Relaxed structures from a DFT study of the Σ9 (110) twist grain boundary in bcc W

They can include metastable forms and reference structures, such as a clean host or a free molecule. Learned potentials proposed many of the starting structures, and made any amorphous part.

One form of the boundary (W117), relaxed in r2SCAN:
117
Lattice="6.7224 4.7535 -0.0057 -6.7224 4.7535 0.0065 1.0834 -4.2296 29.4575" pbc="T T T"
W -0.374 1.32 0.003
W 1.841 2.908 -0.004
W 4.108 4.49 -0.002
W -4.134 5.019 0.004
W 1.093 5.549 0.004
W -1.867 6.601 0.005
W 0.347 8.19 -0.002
W 1.116 0.791 2.239
W -1.867 1.848 2.242
W 3.358 2.378 2.239
W 0.369 3.434 2.248
W 5.603 3.962 2.247
W -2.616 4.49 2.244
W 2.619 5.017 2.247
W -0.37 6.076 2.236
W 1.87 7.659 2.242
W -0.389 1.317 4.497
W -3.345 2.381 4.484
W 1.855 2.894 4.471
W -1.114 3.963 4.47
W 4.101 4.492 4.475
W -4.119 5.024 4.462
W 1.132 5.555 4.479
W -1.866 6.602 4.457
W 0.379 8.183 4.475
W 1.008 0.767 6.75
W 3.322 2.36 6.68
W -4.723 2.912 6.712
W 0.393 3.445 6.746
W 5.554 3.882 6.705
W -2.619 4.576 6.671
W 2.591 5.019 6.733
W -0.341 6.081 6.705
W -1.834 1.847 6.818
W -1.746 6.598 9.029
W 2.133 0.767 9.101
W -3.241 1.324 9.144
W -5.578 2.906 9.139
W 2.748 3.444 9.1
W -2.418 3.879 9.143
W 0.548 5.015 9.117
W -0.958 -0.179 9.177
W -0.182 2.359 9.169
W 0.538 0.268 11.386
W 3.53 1.315 11.351
W -1.715 1.847 11.392
W 1.286 2.893 11.378
W -3.958 3.428 11.374
W 4.256 3.961 11.378
W -0.958 4.491 11.373
W 2.012 5.553 11.369
W -0.236 7.133 11.364
W -0.965 -0.265 13.609
W 2.026 0.789 13.61
W -3.209 1.321 13.613
W 5.009 1.846 13.608
W -0.216 2.375 13.611
W -5.448 2.904 13.612
W 2.773 3.432 13.606
W -2.462 3.96 13.607
W 0.523 5.017 13.606
W 6.505 2.376 15.847
W 1.272 2.905 15.847
W 4.265 3.959 15.846
W -0.969 4.49 15.849
W 2.021 5.545 15.85
W 0.534 0.263 15.853
W 3.519 1.32 15.852
W -1.716 1.847 15.852
W -3.952 3.433 15.851
W 1.293 -1.853 18.095
W -0.955 -0.273 18.09
W 2.015 0.789 18.086
W -3.199 1.319 18.081
W 5.015 1.852 18.085
W -0.229 2.386 18.081
W 2.772 3.432 18.067
W -2.474 3.965 18.108
W 0.519 5.012 18.073
W 0.509 0.264 20.341
W 3.475 1.401 20.316
W 6.635 2.374 20.32
W 1.239 2.921 20.29
W 4.297 3.955 20.314
W 2.014 5.458 20.281
W 2.803 -1.319 20.43
W -1.692 1.836 20.359
W -1.076 4.513 20.358
W 2.891 3.433 22.641
W -1.534 0.261 22.726
W 0.664 1.835 22.712
W 5.779 2.368 22.747
W 0.049 4.512 22.709
W 1.397 -0.801 22.754
W 3.676 0.704 22.788
W -4.498 1.398 22.753
W -2.265 2.92 22.779
W 0.678 -2.903 24.984
W 2.922 -1.323 25.002
W -0.075 -0.275 24.98
W 5.175 0.256 24.997
W -3.045 0.788 24.984
W 2.17 1.317 24.989
W -0.798 2.385 24.987
W 4.401 2.899 24.975
W 1.445 3.963 24.962
W -0.813 -2.379 27.217
W 1.427 -0.796 27.223
W -1.562 0.262 27.212
W 3.672 0.79 27.215
W -4.546 1.318 27.212
W 0.687 1.846 27.211
W -2.301 2.902 27.22
W 2.923 3.432 27.216
W -0.06 4.489 27.22
W -2.278 -1.853 29.458
W -0.036 -0.269 29.455

One form of the boundary (W117), relaxed in r2SCAN:
117
Lattice="6.7224 4.7535 0.0056 -6.7224 4.7535 -0.005 1.5796 1.4549 29.4941" pbc="T T T"
W -2.241 3.169 0
W -5.232 4.225 0.006
W 0 4.753 0
W -2.991 5.81 0.006
W -0.727 7.395 0.005
W -0.744 2.641 2.225
W -3.735 3.701 2.24
W 1.498 4.226 2.228
W -1.494 5.286 2.242
W 3.737 5.809 2.228
W -4.481 6.334 2.239
W 0.746 6.87 2.245
W -2.24 7.919 2.244
W -0.001 9.503 2.242
W 0.747 2.123 4.44
W -2.236 3.16 4.443
W 2.988 3.704 4.45
W -5.225 4.219 4.524
W 0 4.747 4.452
W 5.235 5.289 4.452
W -2.993 5.811 4.524
W 2.248 6.331 4.452
W -0.747 7.392 4.53
W -0.755 2.632 6.745
W -3.024 4.213 6.825
W 1.488 4.218 6.757
W -5.219 5.803 6.823
W -0.779 5.798 6.843
W 3.729 5.799 6.758
W -2.972 7.395 6.844
W 1.458 7.37 6.843
W -0.738 8.964 6.846
W 1.453 2.647 9.019
W -0.782 4.219 9.019
W -3.027 5.805 9.043
W 5.978 5.805 9.021
W 3.744 7.375 9.02
W 1.499 8.968 9.044
W 3.739 4.204 9.1
W 1.499 5.785 9.098
W -0.741 7.373 9.114
W -0.709 2.591 11.339
W -2.955 4.17 11.343
W -5.187 5.763 11.346
W 2.302 3.64 11.408
W 5.297 4.68 11.414
W 0.055 5.224 11.409
W 3.049 6.264 11.415
W -2.181 6.812 11.421
W 0.809 7.844 11.427
W 0.796 3.105 13.623
W 3.794 4.162 13.636
W -1.443 4.688 13.625
W 6.777 5.223 13.631
W 1.555 5.745 13.635
W -3.685 6.272 13.626
W 4.536 6.807 13.628
W -0.687 7.33 13.639
W 2.296 8.392 13.634
W -0.693 2.572 15.859
W 2.289 3.633 15.853
W -2.934 4.157 15.865
W 5.288 4.692 15.866
W 0.048 5.219 15.858
W -5.174 5.741 15.862
W 3.046 6.276 15.868
W -2.191 6.802 15.857
W 0.807 7.859 15.87
W 0.794 3.119 18.066
W 3.784 4.152 18.072
W -1.446 4.699 18.078
W 6.79 5.201 18.147
W 1.548 5.739 18.083
W -3.694 6.284 18.079
W 4.558 6.793 18.15
W -0.699 7.324 18.085
W 2.312 8.373 18.154
W 0.104 1.995 20.448
W 2.344 3.591 20.378
W 0.104 5.179 20.395
W -2.136 6.76 20.393
W -2.141 3.589 20.472
W -4.375 5.159 20.472
W 4.63 5.158 20.45
W 2.385 6.744 20.474
W 0.15 8.317 20.474
W 2.341 2 22.647
W 0.144 3.593 22.65
W 4.575 3.569 22.648
W 2.382 5.166 22.65
W -2.126 5.164 22.734
W 6.822 5.161 22.67
W 0.115 6.745 22.735
W 4.627 6.751 22.668
W 2.357 8.332 22.748
W 2.35 3.572 24.963
W -0.645 4.633 25.04
W 4.596 5.152 24.969
W -3.632 5.675 25.04
W 1.603 6.217 25.04
W 6.828 6.745 24.969
W -1.385 7.26 25.042
W 3.839 7.804 25.05
W 0.856 8.841 25.053
W 3.843 3.045 27.249
W 0.857 4.094 27.248
W 1.603 1.461 27.251
W 6.084 4.63 27.254
W -2.134 5.154 27.264
W 3.096 5.678 27.25
W 0.105 6.738 27.264
W 5.338 7.263 27.253
W 2.347 8.323 27.268
W 2.33 3.568 29.488
W 4.594 5.154 29.487
W 6.835 6.739 29.487
W 3.844 7.795 29.493
